Relaxed structures: Ge0.875Sn0.125/Si0.5625Ge0.34375Sn0.09375 on Ge0.9Sn0.1(001)

Each layer is strained to the substrate's lattice, and an alloy is one quasirandom cell.

Bulk Si0.5625Ge0.34375Sn0.09375, strained in its (001) plane (11 Ge, 18 Si and 3 Sn atoms), relaxed in r2SCAN+rVV10:
32
Lattice="8.1162 0 0 0 8.1162 0 0 0 11.004" pbc="T T T"
Si 0.02 4.087 0.672
Sn 4.038 4.079 0.668
Si 4.094 8.092 0.656
Si 8.086 8.091 0.67
Si 6.111 0.012 2.003
Ge 2.012 8.101 1.98
Ge 6.223 4.044 2.105
Si 1.891 4.073 2.087
Ge 1.972 2.032 3.379
Si 6.137 1.98 3.373
Ge 1.97 6.084 3.436
Ge 6.135 6.139 3.428
Ge 4.088 2.023 4.636
Si 4.056 6.092 4.662
Ge 8.081 1.975 4.849
Si 8.106 6.133 4.874
Sn 4.092 4.077 6.203
Ge 8.082 4.083 6.22
Sn 4.056 8.096 6.226
Si 8.113 8.087 6.236
Si 1.89 8.107 7.642
Si 6.223 8.104 7.646
Ge 1.944 4.067 7.688
Si 6.178 4.071 7.696
Si 6.145 2.011 8.934
Si 1.978 1.979 8.953
Si 1.982 6.141 9.004
Si 6.141 6.109 8.984
Ge 4.065 1.908 10.209
Si 4.07 6.209 10.223
Ge 0 2.024 10.358
Si 8.112 6.096 10.362

A superlattice of the two layers (61 Ge, 26 Si and 9 Sn atoms), relaxed in r2SCAN:
96
Lattice="8.1162 0 0 0 8.1162 0 0 0 33.867" pbc="T T T"
Ge 4.084 4.077 0.695
Ge 8.087 4.102 0.659
Ge 4.063 8.089 0.714
Ge 8.112 8.056 0.734
Ge 2.012 4.081 2.04
Ge 6.103 4.077 2.133
Ge 2.025 8.085 2.12
Ge 6.093 8.088 2.143
Ge 1.948 2.057 3.411
Ge 6.174 2.026 3.506
Ge 2.043 6.048 3.534
Ge 6.077 6.081 3.594
Ge 0.052 2.046 4.941
Sn 4.014 2.045 4.958
Ge 0.027 6.066 4.951
Ge 4.035 6.054 5.014
Ge 0.108 8.108 6.317
Ge 0.028 4.065 6.402
Ge 3.938 8.039 6.437
Ge 4.044 4.116 6.523
Sn 6.117 0.056 7.826
Ge 6.127 4.026 7.832
Ge 2.003 4.088 7.913
Ge 1.986 8.082 7.907
Ge 1.95 2.032 9.278
Ge 6.183 2.134 9.351
Ge 2.012 6.082 9.395
Sn 6.089 6.009 9.481
Ge 0.03 2.067 10.815
Sn 4.045 2.053 10.834
Ge 0.108 6.065 10.911
Ge 3.942 6.075 10.945
Ge 0.022 0.008 12.221
Ge 0.054 4.065 12.315
Ge 4.008 4.126 12.416
Ge 4.04 8.06 12.377
Ge 1.968 0.004 13.721
Ge 6.119 4.099 13.717
Ge 6.151 8.094 13.683
Ge 1.999 4.075 13.825
Ge 1.924 2.003 15.135
Ge 6.195 2.026 15.06
Ge 1.988 6.136 15.202
Ge 6.132 6.112 15.165
Ge 4.073 6.207 16.546
Sn 4.079 1.922 16.552
Ge 8.1 2.026 16.623
Ge 8.105 6.096 16.655
Si 8.077 0.003 17.997
Si 0.012 4.058 18.002
Sn 4.042 4.149 18.116
Si 4.101 8.026 18.103
Ge 1.987 8.089 19.359
Si 6.131 8.113 19.393
Ge 6.249 4.048 19.496
Si 1.863 4.077 19.463
Ge 1.965 2.031 20.758
Si 6.142 1.974 20.759
Ge 1.934 6.079 20.83
Ge 6.166 6.136 20.833
Ge 4.087 2.021 22.021
Si 4.052 6.089 22.034
Ge 8.08 1.971 22.244
Si 8.106 6.132 22.3
Sn 4.092 4.079 23.594
Ge 8.081 4.077 23.627
Sn 4.054 8.089 23.616
Si 8.113 8.09 23.645
Si 1.889 8.106 25.047
Si 6.223 8.103 25.05
Ge 1.943 4.064 25.092
Si 6.178 4.069 25.101
Si 6.148 2.008 26.342
Si 1.973 1.975 26.361
Si 1.975 6.14 26.412
Si 6.146 6.108 26.393
Ge 4.063 1.902 27.602
Si 4.068 6.21 27.616
Ge -0.001 2.022 27.786
Si 8.111 6.094 27.791
Si 0.021 4.085 29.121
Sn 4.035 4.075 29.051
Si 4.093 8.091 29.051
Si 8.084 8.088 29.115
Si 6.078 0.009 30.425
Ge 2.04 8.098 30.405
Ge 6.188 4.039 30.524
Si 1.923 4.069 30.513
Ge 2.01 2.029 31.812
Si 6.103 1.976 31.8
Ge 6.089 6.135 31.848
Ge 2.02 6.08 31.864
Ge 4.092 2.021 33.168
Ge 8.079 1.986 33.206
Si 4.066 6.087 33.205
Si 8.103 6.115 33.192
